Relaxed structures from a DFT study of interstitial F at the (111) twin boundary in MnP-type NiSi

They can include metastable forms and reference structures, such as a clean host or a free molecule. Learned potentials proposed many of the starting structures, and made any amorphous part.

A slab (FNi120Si120), relaxed in r2SCAN with the first 42 atoms held:
241
Lattice="10.3848 6.2326 0 -7.9396 6.2326 0 0 0 37.08" pbc="T T F"
Si -6.46 6.604 17.323
Si -0.352 6.603 17.323
Si 5.756 6.603 17.323
Ni -4.723 5.061 17.432
Ni 1.385 5.062 17.432
Ni 7.494 5.061 17.432
Si -2.501 4.282 17.643
Si 3.607 4.282 17.643
Si 1.776 10.515 17.643
Ni 2.162 2.571 17.686
Si -0.055 3.265 17.675
Ni 0.33 8.804 17.686
Ni 6.438 8.804 17.686
Si -1.886 9.498 17.675
Si 4.222 9.498 17.675
Si -4.05 7.264 17.844
Si 2.059 7.263 17.844
Si 8.167 7.263 17.844
Ni 0.085 1.333 18.978
Ni -0.811 5.036 18.977
Ni 5.298 5.035 18.977
Ni -1.746 7.565 18.978
Ni 4.362 7.565 18.978
Ni 3.466 11.268 18.977
Si -4.04 7.27 20.108
Si 2.068 7.269 20.108
Si 8.176 7.269 20.108
Ni 2.168 2.575 20.275
Si -0.048 3.268 20.272
Si -2.494 4.283 20.309
Si 3.614 4.283 20.309
Ni 0.337 8.808 20.275
Ni 6.445 8.808 20.275
Si -1.879 9.5 20.272
Si 4.229 9.5 20.272
Si 1.783 10.516 20.309
Ni -4.713 5.064 20.511
Ni 1.395 5.064 20.511
Ni 7.504 5.064 20.511
Si -6.449 6.605 20.629
Si -0.341 6.605 20.629
Si 5.767 6.605 20.629
Ni -0.959 0.999 6.498
Ni -2.79 7.232 6.498
Ni 3.318 7.231 6.498
Ni -1.701 4.898 6.861
Ni 4.408 4.898 6.861
Ni 2.576 11.131 6.861
Si -5.63 5.253 7.185
Si 0.479 5.253 7.185
Si 6.587 5.253 7.185
Si 0.717 1.932 7.529
Si -1.791 2.801 7.473
Si 4.317 2.801 7.473
Si -1.114 8.165 7.529
Si 4.994 8.165 7.529
Si 2.486 9.034 7.473
Ni -3.951 3.648 7.61
Ni 2.157 3.648 7.61
Ni 0.326 9.881 7.61
Ni -5.074 7.369 7.869
Ni 1.035 7.369 7.869
Ni 7.143 7.369 7.869
Si -3.355 5.816 8.052
Si 2.753 5.816 8.052
Si 8.861 5.816 8.053
Ni -7.152 6.216 8.806
Ni -1.044 6.216 8.806
Ni 5.064 6.216 8.806
Ni -0.139 3.711 8.914
Ni 5.969 3.712 8.914
Ni 4.137 9.944 8.914
Si -4.018 4.026 9.794
Si 2.09 4.026 9.794
Si 0.259 10.259 9.794
Ni -2.256 2.536 9.916
Ni 3.852 2.536 9.916
Ni 2.021 8.768 9.916
Si 0.003 1.757 10.109
Si -5.477 6.989 10.11
Si 0.631 6.989 10.11
Si 6.739 6.989 10.11
Si -1.829 7.99 10.109
Si 4.279 7.99 10.109
Ni -3.238 6.219 10.315
Ni 2.87 6.219 10.315
Ni 8.978 6.219 10.315
Si -1.514 4.672 10.481
Si 4.594 4.672 10.481
Si 2.762 10.905 10.481
Ni -5.392 4.995 11.281
Ni 0.717 4.995 11.281
Ni 6.825 4.995 11.281
Ni 1.691 2.5 11.53
Ni -0.14 8.733 11.529
Ni 5.968 8.733 11.53
Si -2.159 2.814 12.207
Si 3.949 2.814 12.207
Si 2.117 9.047 12.207
Ni -0.444 1.292 12.439
Ni -2.276 7.525 12.439
Ni 3.833 7.525 12.439
Si -3.675 5.758 12.604
Si 2.433 5.759 12.604
Si 8.542 5.758 12.604
Si -6.137 6.747 12.669
Si -0.028 6.747 12.669
Si 6.08 6.747 12.669
Ni -1.428 4.983 12.791
Ni 4.68 4.983 12.79
Ni 2.849 11.216 12.791
Si 0.281 3.452 13.023
Si -1.55 9.685 13.023
Si 4.558 9.685 13.023
Ni -3.56 3.758 13.736
Ni 2.548 3.759 13.736
Ni 0.717 9.991 13.736
Ni -4.41 7.507 13.99
Ni 1.698 7.507 13.99
Ni 7.806 7.507 13.99
Si -0.323 1.557 14.73
Si -2.154 7.79 14.73
Si 3.954 7.79 14.73
Ni -6.544 6.264 14.98
Ni -0.436 6.264 14.98
Ni 5.672 6.264 14.98
Si -1.845 4.518 15.085
Si 4.263 4.518 15.084
Si 2.432 10.751 15.084
Si -4.31 5.504 15.171
Si 1.798 5.504 15.171
Si 7.906 5.504 15.171
Ni 0.404 3.721 15.307
Ni -1.427 9.954 15.307
Ni 4.68 9.954 15.307
Si 2.116 2.201 15.479
Si 0.284 8.434 15.48
Si 6.393 8.433 15.48
Ni -1.717 2.547 16.219
Ni -3.549 8.78 16.219
Ni 2.56 8.78 16.219
Ni -2.574 6.267 16.495
Ni 3.535 6.267 16.495
Ni 9.643 6.267 16.494
Ni -2.561 6.269 21.453
Ni 3.545 6.271 21.455
Ni 9.656 6.27 21.451
Ni -1.707 2.552 21.735
Ni -3.54 8.784 21.733
Ni 2.57 8.783 21.736
Si 2.125 2.199 22.476
Si 0.297 8.432 22.476
Si 6.404 8.431 22.477
Ni 0.416 3.721 22.636
Ni 4.694 9.95 22.639
Ni -1.414 9.956 22.631
Si -4.301 5.504 22.773
Si 1.808 5.504 22.775
Si 7.917 5.509 22.773
Si -1.833 4.522 22.874
Si 4.275 4.525 22.865
Si 2.445 10.755 22.869
Ni -6.535 6.265 22.977
Ni -0.427 6.266 22.978
Ni 5.683 6.266 22.975
Si -0.313 1.559 23.221
Si -2.143 7.794 23.214
Si 3.965 7.788 23.226
Ni -4.399 7.505 23.96
Ni 1.713 7.501 23.96
Ni 7.818 7.509 23.963
Ni -3.552 3.761 24.214
Ni 2.557 3.763 24.206
Ni 0.726 9.996 24.207
Si 0.295 3.456 24.925
Si -1.536 9.686 24.916
Si 4.571 9.684 24.929
Ni -1.423 4.987 25.179
Ni 4.696 4.989 25.16
Ni 2.858 11.222 25.17
Si -3.663 5.759 25.342
Si 8.555 5.762 25.341
Si -6.114 6.738 25.288
Si -0.008 6.742 25.287
Si 6.097 6.746 25.29
Si 2.449 5.753 25.362
Ni -0.425 1.296 25.514
Ni -2.257 7.526 25.501
Ni 3.843 7.519 25.525
Si -2.15 2.816 25.729
Si 3.964 2.823 25.717
Si 2.13 9.052 25.718
Ni 1.711 2.493 26.419
Ni -0.124 8.74 26.42
Ni 5.976 8.727 26.438
Ni -5.365 4.978 26.666
Ni 0.732 4.976 26.669
Ni 6.846 4.985 26.658
Si -1.495 4.669 27.497
Si 4.595 4.7 27.475
Si 2.77 10.916 27.477
Ni -3.207 6.207 27.616
Ni 9.001 6.219 27.62
Ni 2.857 6.218 27.678
Si 0.036 1.743 27.842
Si 0.612 6.971 27.834
Si -1.805 7.973 27.818
Si 4.303 7.955 27.844
Si 6.734 6.95 27.878
Si -5.472 6.955 27.863
Ni -2.24 2.495 27.991
Ni 3.866 2.504 27.976
Ni 2.031 8.741 27.982
Si -3.953 4.049 28.174
Si 2.152 4.041 28.15
Si 0.317 10.293 28.164
Ni 5.998 3.723 28.944
Ni 4.17 9.95 28.947
Ni -0.113 3.717 29.023
Ni -7.183 6.199 29.243
Ni -1.085 6.213 29.227
Ni 5.014 6.199 29.266
Si -3.212 5.87 30.006
Si 8.993 5.896 30.004
Ni 1.033 7.351 30.045
Si 2.857 5.845 30.055
Ni -5.068 7.352 30.085
Ni 7.127 7.359 30.101
Si 4.351 2.761 30.334
Ni -3.924 3.613 30.341
Ni 2.205 3.598 30.297
Si 2.511 8.986 30.338
Ni 0.374 9.851 30.327
Si 0.631 1.954 30.386
Si -1.787 2.774 30.356
Si -1.196 8.204 30.374
Si 4.886 8.204 30.401
Si -5.507 5.214 30.592
Si 0.521 5.234 30.646
Si 6.709 5.207 30.598
F 0.117 5.067 32.19

A slab (FNi120Si120), relaxed in r2SCAN with the first 42 atoms held:
241
Lattice="10.3848 6.2326 0 -7.9396 6.2326 0 0 0 37.08" pbc="T T F"
Si -6.46 6.604 17.323
Si -0.352 6.603 17.323
Si 5.756 6.603 17.323
Ni -4.723 5.061 17.432
Ni 1.385 5.062 17.432
Ni 7.494 5.061 17.432
Si -2.501 4.282 17.643
Si 3.607 4.282 17.643
Si 1.776 10.515 17.643
Ni 2.162 2.571 17.686
Si -0.055 3.265 17.675
Ni 0.33 8.804 17.686
Ni 6.438 8.804 17.686
Si -1.886 9.498 17.675
Si 4.222 9.498 17.675
Si -4.05 7.264 17.844
Si 2.059 7.263 17.844
Si 8.167 7.263 17.844
Ni 0.085 1.333 18.978
Ni -0.811 5.036 18.977
Ni 5.298 5.035 18.977
Ni -1.746 7.565 18.978
Ni 4.362 7.565 18.978
Ni 3.466 11.268 18.977
Si -4.04 7.27 20.108
Si 2.068 7.269 20.108
Si 8.176 7.269 20.108
Ni 2.168 2.575 20.275
Si -0.048 3.268 20.272
Si -2.494 4.283 20.309
Si 3.614 4.283 20.309
Ni 0.337 8.808 20.275
Ni 6.445 8.808 20.275
Si -1.879 9.5 20.272
Si 4.229 9.5 20.272
Si 1.783 10.516 20.309
Ni -4.713 5.064 20.511
Ni 1.395 5.064 20.511
Ni 7.504 5.064 20.511
Si -6.449 6.605 20.629
Si -0.341 6.605 20.629
Si 5.767 6.605 20.629
F -4.23 8.405 4.807
Ni -1.064 0.954 6.438
Si 3.654 2.484 6.371
Ni 3.358 7.223 6.537
Ni -1.687 4.808 6.841
Ni 2.531 11.181 6.829
Si -5.691 5.148 7.17
Si 0.475 5.26 7.181
Si 6.539 5.133 7.27
Ni 4.453 4.202 7.442
Si 0.592 1.858 7.515
Si -1.838 2.742 7.469
Ni 2.029 3.57 7.542
Si -0.889 8.211 7.478
Si 2.572 9.063 7.465
Ni -3.942 3.636 7.598
Si 4.986 8.2 7.575
Ni 0.437 9.908 7.632
Ni -5.234 7.284 7.8
Ni 7.079 7.315 7.829
Si -3.393 5.802 7.881
Ni 1.139 7.338 7.86
Si 2.815 5.685 7.987
Ni -2.926 7.954 7.981
Si 8.838 5.845 8.08
Ni -1.062 6.233 8.73
Ni -7.182 6.191 8.848
Ni 5.021 6.199 8.777
Ni -0.173 3.678 8.895
Ni 4.173 9.944 8.989
Ni 6.138 3.717 9.113
Si 2.086 3.988 9.752
Si -3.992 4.057 9.781
Si 0.335 10.279 9.835
Ni -2.28 2.527 9.895
Ni 2.039 8.749 9.922
Ni 3.838 2.536 9.995
Si -0.014 1.758 10.128
Si -5.5 7.001 10.114
Si 0.616 6.971 10.081
Si 6.726 6.963 10.092
Si -1.822 7.957 10.147
Si 4.272 7.956 10.123
Ni -3.268 6.236 10.24
Ni 2.85 6.196 10.275
Ni 8.98 6.224 10.344
Si -1.516 4.7 10.45
Si 4.604 4.671 10.477
Si 2.762 10.89 10.517
Ni -5.388 4.998 11.272
Ni 0.726 4.976 11.266
Ni 6.845 4.997 11.315
Ni 1.689 2.5 11.532
Ni -0.143 8.727 11.529
Ni 5.966 8.732 11.509
Si -2.16 2.814 12.189
Si 3.956 2.821 12.233
Si 2.114 9.039 12.213
Ni -0.44 1.295 12.445
Ni -2.276 7.518 12.443
Ni 3.831 7.516 12.438
Si -3.667 5.757 12.571
Si 2.433 5.751 12.586
Si 8.552 5.766 12.625
Si -6.129 6.744 12.673
Si -0.025 6.732 12.653
Si 6.084 6.751 12.668
Ni -1.425 4.974 12.778
Ni 4.68 4.99 12.797
Ni 2.857 11.211 12.807
Si 0.283 3.452 13.025
Si -1.551 9.685 13.038
Si 4.562 9.679 13.016
Ni -3.56 3.76 13.721
Ni 2.548 3.761 13.74
Ni 0.715 9.992 13.741
Ni -4.405 7.5 13.994
Ni 1.694 7.501 13.98
Ni 7.805 7.515 13.99
Si -0.32 1.56 14.733
Si -2.152 7.789 14.733
Si 3.95 7.787 14.729
Ni -6.541 6.263 14.98
Ni -0.435 6.261 14.975
Ni 5.672 6.269 14.981
Si -1.846 4.516 15.076
Si 4.267 4.521 15.086
Si 2.43 10.753 15.092
Si -4.308 5.498 15.167
Si 1.8 5.506 15.171
Si 7.904 5.509 15.174
Ni 0.406 3.723 15.308
Ni -1.422 9.952 15.318
Ni 4.68 9.954 15.301
Si 2.118 2.2 15.479
Si 0.288 8.428 15.478
Si 6.392 8.439 15.478
Ni -1.717 2.549 16.219
Ni -3.549 8.781 16.218
Ni 2.559 8.779 16.218
Ni -2.576 6.265 16.489
Ni 3.537 6.267 16.497
Ni 9.644 6.269 16.496
Ni -2.56 6.27 21.451
Ni 3.548 6.27 21.451
Ni 9.656 6.27 21.451
Ni -1.707 2.551 21.734
Ni -3.538 8.784 21.734
Ni 2.57 8.784 21.734
Si 2.128 2.2 22.477
Si 0.296 8.432 22.477
Si 6.405 8.432 22.477
Ni 0.418 3.721 22.634
Ni -1.413 9.954 22.634
Ni 4.695 9.954 22.634
Si -4.3 5.506 22.773
Si 1.808 5.506 22.773
Si 7.917 5.506 22.773
Si -1.832 4.523 22.87
Si 4.276 4.523 22.87
Si 2.445 10.756 22.87
Ni -6.535 6.267 22.979
Ni -0.427 6.266 22.979
Ni 5.681 6.266 22.979
Si -0.311 1.56 23.217
Si -2.143 7.793 23.217
Si 3.965 7.793 23.217
Ni -4.397 7.505 23.961
Ni 1.711 7.505 23.961
Ni 7.819 7.505 23.961
Ni -3.55 3.762 24.211
Ni 2.558 3.762 24.211
Ni 0.727 9.994 24.21
Si 0.297 3.451 24.924
Si -1.534 9.684 24.923
Si 4.573 9.684 24.923
Ni -1.417 4.989 25.172
Ni 4.691 4.989 25.172
Ni 2.86 11.221 25.172
Si -3.661 5.759 25.342
Si 2.447 5.759 25.342
Si 8.555 5.759 25.342
Si -6.113 6.743 25.294
Si -0.005 6.743 25.293
Si 6.103 6.742 25.293
Ni -0.423 1.291 25.508
Ni -2.254 7.524 25.508
Ni 3.854 7.523 25.507
Si -2.145 2.816 25.723
Si 3.963 2.816 25.723
Si 2.131 9.049 25.723
Ni 1.708 2.498 26.434
Ni -0.124 8.731 26.434
Ni 5.984 8.731 26.434
Ni -5.367 4.978 26.663
Ni 0.741 4.978 26.663
Ni 6.849 4.978 26.663
Si -1.504 4.681 27.481
Si 4.604 4.681 27.481
Si 2.773 10.914 27.481
Ni -3.214 6.213 27.619
Ni 2.894 6.213 27.619
Ni 9.002 6.213 27.619
Si 0.032 1.73 27.831
Si -1.8 7.963 27.831
Si 4.308 7.963 27.831
Si -5.476 6.952 27.868
Si 0.633 6.953 27.868
Si 6.741 6.953 27.868
Ni -2.243 2.5 27.986
Ni 3.865 2.5 27.985
Ni 2.034 8.733 27.986
Si -3.956 4.055 28.173
Si 2.153 4.055 28.173
Si 0.321 10.287 28.173
Ni -0.108 3.716 28.952
Ni 6 3.716 28.952
Ni 4.169 9.949 28.952
Ni -7.187 6.203 29.251
Ni -1.079 6.204 29.25
Ni 5.029 6.204 29.25
Si -3.225 5.888 30.006
Si 2.884 5.888 30.006
Si 8.992 5.888 30.006
Ni -5.086 7.359 30.094
Ni 1.022 7.359 30.094
Ni 7.131 7.359 30.094
Si -1.766 2.76 30.347
Si 4.342 2.76 30.347
Ni -3.908 3.617 30.338
Ni 2.2 3.617 30.338
Si 2.51 8.993 30.347
Ni 0.368 9.849 30.338
Si 0.617 1.975 30.393
Si -1.214 8.207 30.392
Si 4.894 8.207 30.392
Si -5.509 5.211 30.598
Si 0.6 5.211 30.598
Si 6.708 5.211 30.598

A slab (FNi120Si120), relaxed in r2SCAN with the first 42 atoms held:
241
Lattice="10.3848 6.2326 0 -7.9396 6.2326 0 0 0 37.08" pbc="T T F"
Si -6.46 6.604 17.323
Si -0.352 6.603 17.323
Si 5.756 6.603 17.323
Ni -4.723 5.061 17.432
Ni 1.385 5.062 17.432
Ni 7.494 5.061 17.432
Si -2.501 4.282 17.643
Si 3.607 4.282 17.643
Si 1.776 10.515 17.643
Ni 2.162 2.571 17.686
Si -0.055 3.265 17.675
Ni 0.33 8.804 17.686
Ni 6.438 8.804 17.686
Si -1.886 9.498 17.675
Si 4.222 9.498 17.675
Si -4.05 7.264 17.844
Si 2.059 7.263 17.844
Si 8.167 7.263 17.844
Ni 0.085 1.333 18.978
Ni -0.811 5.036 18.977
Ni 5.298 5.035 18.977
Ni -1.746 7.565 18.978
Ni 4.362 7.565 18.978
Ni 3.466 11.268 18.977
Si -4.04 7.27 20.108
Si 2.068 7.269 20.108
Si 8.176 7.269 20.108
Ni 2.168 2.575 20.275
Si -0.048 3.268 20.272
Si -2.494 4.283 20.309
Si 3.614 4.283 20.309
Ni 0.337 8.808 20.275
Ni 6.445 8.808 20.275
Si -1.879 9.5 20.272
Si 4.229 9.5 20.272
Si 1.783 10.516 20.309
Ni -4.713 5.064 20.511
Ni 1.395 5.064 20.511
Ni 7.504 5.064 20.511
Si -6.449 6.605 20.629
Si -0.341 6.605 20.629
Si 5.767 6.605 20.629
Ni -0.961 1.001 6.498
Ni -2.792 7.233 6.498
Ni 3.316 7.233 6.498
Ni -1.702 4.9 6.86
Ni 4.406 4.9 6.86
Ni 2.574 11.133 6.86
Si -5.631 5.255 7.185
Si 0.477 5.255 7.185
Si 6.585 5.255 7.185
Si 0.716 1.934 7.529
Si -1.793 2.803 7.473
Si 4.316 2.803 7.473
Si -1.116 8.166 7.529
Si 4.992 8.166 7.529
Si 2.484 9.036 7.473
Ni -3.953 3.65 7.609
Ni 2.156 3.65 7.609
Ni 0.324 9.883 7.609
Ni -5.075 7.37 7.869
Ni 1.033 7.37 7.869
Ni 7.141 7.37 7.869
Si -3.357 5.818 8.052
Si 2.752 5.818 8.052
Si 8.859 5.818 8.052
Ni -7.153 6.218 8.806
Ni -1.045 6.218 8.806
Ni 5.063 6.218 8.806
Ni -0.141 3.713 8.914
Ni 5.967 3.713 8.914
Ni 4.136 9.946 8.914
Si -4.02 4.028 9.793
Si 2.089 4.028 9.793
Si 0.257 10.26 9.793
Ni -2.258 2.537 9.916
Ni 3.851 2.537 9.916
Ni 2.019 8.77 9.916
Si 0.001 1.759 10.109
Si -5.479 6.99 10.11
Si 0.629 6.99 10.11
Si 6.738 6.99 10.11
Si -1.83 7.991 10.109
Si 4.278 7.991 10.109
Ni -3.239 6.221 10.315
Ni 2.869 6.221 10.315
Ni 8.977 6.221 10.315
Si -1.516 4.673 10.481
Si 4.593 4.674 10.481
Si 2.761 10.906 10.481
Ni -5.393 4.996 11.281
Ni 0.715 4.996 11.281
Ni 6.824 4.996 11.281
Ni 1.69 2.502 11.529
Ni -0.141 8.734 11.529
Ni 5.967 8.734 11.529
Si -2.16 2.815 12.207
Si 3.948 2.815 12.207
Si 2.116 9.048 12.207
Ni -0.445 1.293 12.439
Ni -2.277 7.526 12.439
Ni 3.832 7.526 12.439
Si -3.676 5.759 12.604
Si 2.433 5.759 12.604
Si 8.541 5.759 12.604
Si -6.137 6.749 12.669
Si -0.029 6.749 12.669
Si 6.079 6.749 12.669
Ni -1.428 4.984 12.791
Ni 4.68 4.984 12.791
Ni 2.848 11.217 12.791
Si 0.28 3.454 13.023
Si -1.551 9.686 13.023
Si 4.557 9.686 13.023
Ni -3.561 3.759 13.736
Ni 2.547 3.759 13.736
Ni 0.716 9.992 13.736
Ni -4.411 7.508 13.989
Ni 1.698 7.508 13.99
Ni 7.806 7.508 13.989
Si -0.323 1.558 14.73
Si -2.155 7.79 14.73
Si 3.954 7.79 14.73
Ni -6.545 6.265 14.98
Ni -0.437 6.265 14.98
Ni 5.672 6.265 14.98
Si -1.845 4.519 15.084
Si 4.263 4.519 15.084
Si 2.431 10.751 15.084
Si -4.31 5.504 15.171
Si 1.798 5.504 15.171
Si 7.906 5.504 15.171
Ni 0.403 3.722 15.306
Ni -1.428 9.955 15.307
Ni 4.68 9.955 15.307
Si 2.115 2.202 15.479
Si 0.284 8.434 15.48
Si 6.392 8.434 15.479
Ni -1.718 2.548 16.219
Ni -3.549 8.78 16.219
Ni 2.559 8.78 16.219
Ni -2.574 6.267 16.495
Ni 3.534 6.267 16.495
Ni 9.643 6.267 16.495
Ni 3.549 6.271 21.447
Ni -2.56 6.269 21.453
Ni 9.655 6.269 21.452
Ni -1.709 2.553 21.734
Ni -3.537 8.782 21.737
Ni 2.568 8.784 21.732
Si 2.129 2.197 22.476
Si 0.295 8.431 22.477
Si 6.402 8.434 22.475
Ni 0.419 3.722 22.631
Ni -1.415 9.952 22.639
Ni 4.694 9.955 22.634
Si -4.299 5.507 22.774
Si 1.81 5.505 22.77
Si 7.915 5.503 22.77
Si -1.829 4.524 22.879
Si 4.278 4.525 22.865
Si 2.444 10.755 22.871
Ni -6.537 6.267 22.981
Ni -0.424 6.266 22.979
Ni 5.681 6.268 22.977
Si -0.311 1.564 23.215
Si -2.142 7.789 23.224
Si 3.963 7.792 23.213
Ni -4.398 7.503 23.966
Ni 1.709 7.504 23.963
Ni 7.82 7.505 23.952
Ni -3.552 3.765 24.212
Ni 2.563 3.759 24.202
Ni 0.725 9.991 24.212
Si 0.301 3.456 24.922
Si -1.533 9.68 24.93
Si 4.569 9.68 24.92
Ni -1.413 4.99 25.195
Ni 4.695 4.99 25.166
Ni 2.859 11.22 25.171
Si 2.446 5.755 25.332
Si 8.557 5.761 25.334
Si -6.112 6.735 25.294
Si -0.009 6.748 25.296
Si 6.107 6.743 25.29
Si -3.654 5.758 25.354
Ni -0.421 1.296 25.502
Ni -2.254 7.521 25.519
Ni 3.853 7.521 25.5
Si -2.139 2.822 25.703
Si 3.967 2.818 25.721
Si 2.13 9.047 25.726
Ni 1.712 2.498 26.428
Ni -0.125 8.726 26.445
Ni 5.982 8.726 26.423
Ni -5.356 4.966 26.661
Ni 0.74 4.974 26.668
Ni 6.853 4.982 26.659
Si -1.47 4.656 27.541
Si 4.607 4.678 27.472
Si 2.773 10.918 27.477
Ni -3.211 6.188 27.645
Ni 2.895 6.213 27.597
Ni 9.009 6.219 27.605
Si 0.032 1.748 27.835
Si -5.478 6.952 27.834
Si -1.798 7.946 27.844
Si 4.306 7.968 27.82
Ni -2.219 2.47 27.935
Si 0.631 6.944 27.886
Si 6.746 6.951 27.875
Ni 3.876 2.506 27.983
Ni 2.027 8.733 27.989
Si -3.958 4.012 28.186
Si 2.146 4.054 28.159
Si 0.329 10.3 28.169
Ni 6.015 3.726 28.937
Ni 4.136 9.948 28.964
Ni -0.127 3.637 29.16
Ni -7.195 6.24 29.248
Ni 5.033 6.201 29.241
Ni -1.082 6.191 29.278
Si -3.226 5.836 30.025
Si 2.879 5.916 29.976
Si 8.991 5.914 30.002
Ni -5.028 7.37 30.029
Ni 1.003 7.364 30.115
Ni 7.124 7.402 30.108
Si -1.991 3.006 30.232
Ni 2.26 3.635 30.309
Ni 0.353 9.865 30.332
Si 4.377 2.771 30.36
Ni -4.087 3.656 30.381
Si -1.218 8.219 30.397
Si 4.832 8.177 30.389
Si 2.473 9.015 30.357
Si 0.776 1.908 30.517
Si 6.714 5.233 30.595
Si -5.587 5.29 30.584
Si 0.642 5.221 30.655
F 0.279 1.759 32.043
